Relaxed structures: Pnma PrScO3(001) on Pm-3m BaSnO3(110)

1 cell of PrScO3(001) on 2 of BaSnO3(110), with [100] along [1-10]; the film is strained by +2.6% and +0.5% in the plane and −1.0% along its normal. The learned potential PET-MAD placed the film on the substrate, for up to three pairs of terminations. DFT then relaxed up to 6 Å on each side of the interface, with the rest of the substrate held and the rest of the film rigid, and the same atoms of each slab alone.

The interface (14 Ba, 84 O, 14 Pr, 14 Sc and 14 Sn atoms), relaxed in r2SCAN+rVV10:
140
Lattice="0 5.8312 0 -8.2465 0 0 0 0 53.76" pbc="T T F"
O -6.184 4.471 7.335
O -2.061 4.471 7.335
Ba -8.245 5.684 8.343
Ba -4.122 5.684 8.343
O -8.245 2.621 8.487
O -4.122 2.621 8.487
Sn -6.183 2.974 8.584
Sn -2.06 2.974 8.584
O -6.185 1.304 9.782
O -2.061 1.304 9.782
O -6.188 4.23 10.155
O -2.065 4.23 10.155
O -4.124 0.017 11.414
O -0.001 0.017 11.414
Sn -6.185 5.826 11.418
Sn -2.062 5.826 11.418
Ba -4.126 2.889 11.465
Ba -0.003 2.889 11.465
O -6.185 1.458 12.887
O -2.062 1.458 12.887
O -6.185 4.373 12.887
O -2.062 4.373 12.887
Ba -4.123 0 14.345
Ba 0 0 14.345
Sn -6.185 2.916 14.345
O -4.123 2.916 14.345
Sn -2.062 2.916 14.345
O 0 2.916 14.345
O -6.185 1.458 15.803
O -2.062 1.458 15.803
O -6.185 4.373 15.803
O -2.062 4.373 15.803
Sn -6.185 0 17.26
O -4.123 0 17.26
Sn -2.062 0 17.26
O 0 0 17.26
Ba -4.123 2.916 17.26
Ba 0 2.916 17.26
O -6.185 1.458 18.718
O -2.062 1.458 18.718
O -6.185 4.373 18.718
O -2.062 4.373 18.718
Ba -4.123 0 20.176
Ba 0 0 20.176
Sn -6.185 2.916 20.176
O -4.123 2.916 20.176
Sn -2.062 2.916 20.176
O 0 2.916 20.176
O -6.185 1.458 21.634
O -2.062 1.458 21.634
O -6.185 4.373 21.634
O -2.062 4.373 21.634
O -4.124 0.018 22.997
O 0 0.011 23.148
Ba -4.123 2.906 23.062
Ba 0 2.926 23.078
Sn -6.166 5.829 23.094
Sn -2.081 5.829 23.095
O -6.06 4.327 24.498
O -2.186 4.326 24.499
O -6.071 1.425 24.604
O -2.176 1.426 24.604
O -8.246 2.898 25.785
Ba 0 0.071 25.977
Sn -6.207 2.93 26.021
Sn -2.039 2.93 26.021
Ba -4.124 5.78 25.98
O -4.122 2.879 26.376
O -6.458 4.464 27.323
O -1.789 4.463 27.323
O -6.458 1.698 27.662
O -1.788 1.697 27.659
O -4.125 0.201 28.537
Pr -8.244 3.158 28.733
Pr -4.125 2.602 28.924
Sc -6.154 5.782 28.89
Sc -2.093 5.784 28.886
O -0.001 5.572 29.348
O -5.706 4.07 30.005
O -2.543 4.075 30.006
O -5.793 1.16 30.542
O -2.462 1.165 30.529
O -0.001 2.689 31.031
Pr -4.123 5.508 31.51
Sc -6.186 2.905 31.649
Sc -2.059 2.901 31.634
Pr -8.243 0.3 31.708
O -4.121 3.112 32.192
O -6.657 4.642 32.736
O -1.577 4.62 32.749
O -6.653 1.731 33.299
O -1.624 1.694 33.276
O -4.119 0.2 33.833
Pr -0.014 3.189 34.307
Sc -6.172 5.819 34.398
Sc -2.048 5.819 34.4
Pr -4.087 2.617 34.492
O -8.229 5.613 34.965
O -5.7 4.068 35.501
O -2.478 4.112 35.525
O -2.474 1.196 36.049
O -5.695 1.156 36.07
O -8.228 2.701 36.609
Pr -4.085 5.532 37.081
Sc -6.174 2.902 37.175
Sc -2.05 2.902 37.173
Pr -0.012 0.274 37.265
O -4.12 3.115 37.74
O -1.623 4.61 38.298
O -6.645 4.651 38.273
O -6.653 1.731 38.849
O -1.624 1.694 38.826
O -4.119 0.2 39.383
Pr -0.014 3.189 39.857
Sc -6.172 5.819 39.948
Sc -2.048 5.819 39.95
Pr -4.087 2.617 40.042
O -8.229 5.613 40.515
O -5.7 4.068 41.051
O -2.478 4.112 41.075
O -5.692 1.18 41.604
O -2.513 1.203 41.595
O -8.227 2.712 42.211
Sc -6.168 2.881 42.734
Sc -2.034 2.888 42.748
Pr -4.103 5.54 42.655
Pr -8.226 0.296 42.865
O -4.101 3.124 43.293
O -6.445 4.721 43.715
O -1.75 4.72 43.73
O -6.596 1.699 44.426
O -1.609 1.702 44.43
O -4.101 0.259 45.294
Sc -6.189 5.63 45.451
Sc -2.012 5.632 45.46
Pr -4.102 2.777 45.582
Pr -8.223 3.121 45.639
O -8.223 5.585 45.794
O -6.009 3.825 46.367
O -2.191 3.824 46.372

The strained slab of Pnma PrScO3(001) alone (42 O, 14 Pr and 14 Sc atoms), relaxed in r2SCAN+rVV10:
70
Lattice="0 5.8312 0 -8.2465 0 0 0 0 32" pbc="T T F"
O -6.35 1.973 6.86
O -1.889 1.975 6.856
O -4.122 0.212 7.428
Pr -8.242 3.066 7.637
Sc -2.087 0.174 7.748
Pr -4.122 2.623 7.67
Sc -6.155 0.172 7.756
O -8.244 5.535 7.984
O -5.75 4.112 8.781
O -2.491 4.114 8.78
O -5.857 1.093 9.485
O -2.391 1.095 9.472
O -8.245 2.665 9.889
Pr -4.12 5.479 10.308
Sc -2.06 2.921 10.449
Pr -8.243 0.29 10.543
Sc -6.182 2.925 10.466
O -4.119 3.107 10.981
O -6.668 4.622 11.573
O -1.568 4.603 11.583
O -6.651 1.732 12.124
O -1.622 1.695 12.1
O -4.117 0.201 12.657
Pr -0.011 3.19 13.132
Sc -6.169 5.82 13.222
Sc -2.046 5.82 13.224
Pr -4.085 2.618 13.316
O -8.227 5.614 13.789
O -5.698 4.069 14.326
O -2.476 4.113 14.35
O -5.693 1.157 14.895
O -2.472 1.197 14.874
O -8.226 2.702 15.433
Pr -4.082 5.533 15.906
Sc -6.172 2.903 15.999
Sc -2.048 2.903 15.998
Pr -0.01 0.275 16.09
O -4.118 3.116 16.565
O -1.621 4.611 17.123
O -6.642 4.652 17.097
O -6.651 1.732 17.674
O -1.622 1.695 17.65
O -4.117 0.201 18.207
Pr -0.011 3.19 18.682
Sc -6.169 5.82 18.772
Sc -2.046 5.82 18.774
Pr -4.085 2.618 18.866
O -8.227 5.614 19.339
O -5.698 4.069 19.876
O -2.476 4.113 19.9
O -5.69 1.181 20.428
O -2.511 1.204 20.419
O -8.224 2.713 21.035
Pr -4.1 5.54 21.479
Sc -6.166 2.882 21.558
Sc -2.032 2.889 21.573
Pr -8.224 0.297 21.689
O -4.098 3.125 22.117
O -6.443 4.722 22.539
O -1.748 4.721 22.555
O -6.593 1.7 23.251
O -1.606 1.703 23.255
O -4.099 0.26 24.118
Sc -6.187 5.631 24.275
Sc -2.01 5.633 24.284
Pr -4.1 2.778 24.406
Pr -8.221 3.122 24.463
O -8.221 5.586 24.619
O -6.007 3.826 25.192
O -2.189 3.825 25.197
